Relaxed point defects in Rb4GeO5 (P-1)

Each is one defect in a periodic cell, named by the atoms that it adds and removes. Nearby atoms may have rearranged, and its site needn't be the most stable one. Unless it was free, the lattice is the bulk crystal's, which may come from another functional.

One O vacancy (Ge6O29Rb24), relaxed in HSE06:
59
Lattice="0.9557 5.9012 8.8048 1.601 -6.6076 9.2478 10.8909 5.8452 0.2275" pbc="T T T"
O 3.805 2.538 1.131
Rb 8.585 4.06 1.48
O 1.71 0.567 1.596
Ge 3.067 1.449 2.333
O 4.31 0.371 3.027
Rb 4.725 4.29 3.449
Rb 1.317 -1.902 3.483
O 2.386 2.521 3.588
Rb 7.103 1.065 4.065
Rb 10.809 7.15 4.071
Rb 8.618 4.319 5.21
O 2.681 -2.99 5.629
O 6.08 3.097 5.556
Rb 3.637 1.454 5.76
O 3.503 5.388 5.886
O 10.98 5.039 6.173
O 4.848 5.637 6.412
O 1.378 -0.534 6.59
Ge 5.689 4.068 6.958
Ge 2.303 -2.083 7.074
O 7.131 4.705 7.719
O 3.74 -1.395 7.799
Rb 10.655 7.406 7.82
Rb 7.273 1.305 7.88
O 4.689 3.143 8.05
O 1.372 -3.063 8.179
Rb 2.279 4.447 8.528
Rb 9.843 4.18 8.807
Rb 6.379 -1.91 8.884
Rb 7.082 7.069 9.282
Rb 3.608 0.907 9.486
Rb 11.115 0.664 9.765
O 8.748 2.012 10.185
O 12.084 8.13 10.151
Rb 6.099 3.895 10.35
Rb 2.904 -2.371 10.527
O 9.696 6.474 10.494
O 6.324 0.409 10.565
Ge 11.123 7.166 11.244
Ge 7.75 1.11 11.293
O 12.057 5.634 11.761
O 8.645 -0.424 11.888
O 2.476 0.086 12.12
O 9.996 -0.164 12.397
Rb 9.793 3.785 12.592
O 10.685 8.117 12.644
O 7.331 2.119 12.663
Rb 4.829 0.854 13.098
Rb 6.099 4.178 14.042
Rb 2.774 -2.013 14.176
O 11.148 2.631 14.715
Rb 8.724 0.966 14.751
Rb 12.108 7.038 14.758
O 8.486 4.875 14.961
O 9.806 5.134 15.542
Ge 10.703 3.597 16.104
O 12.106 4.296 16.883
Rb 4.887 1.022 16.962
O 9.723 2.64 17.184
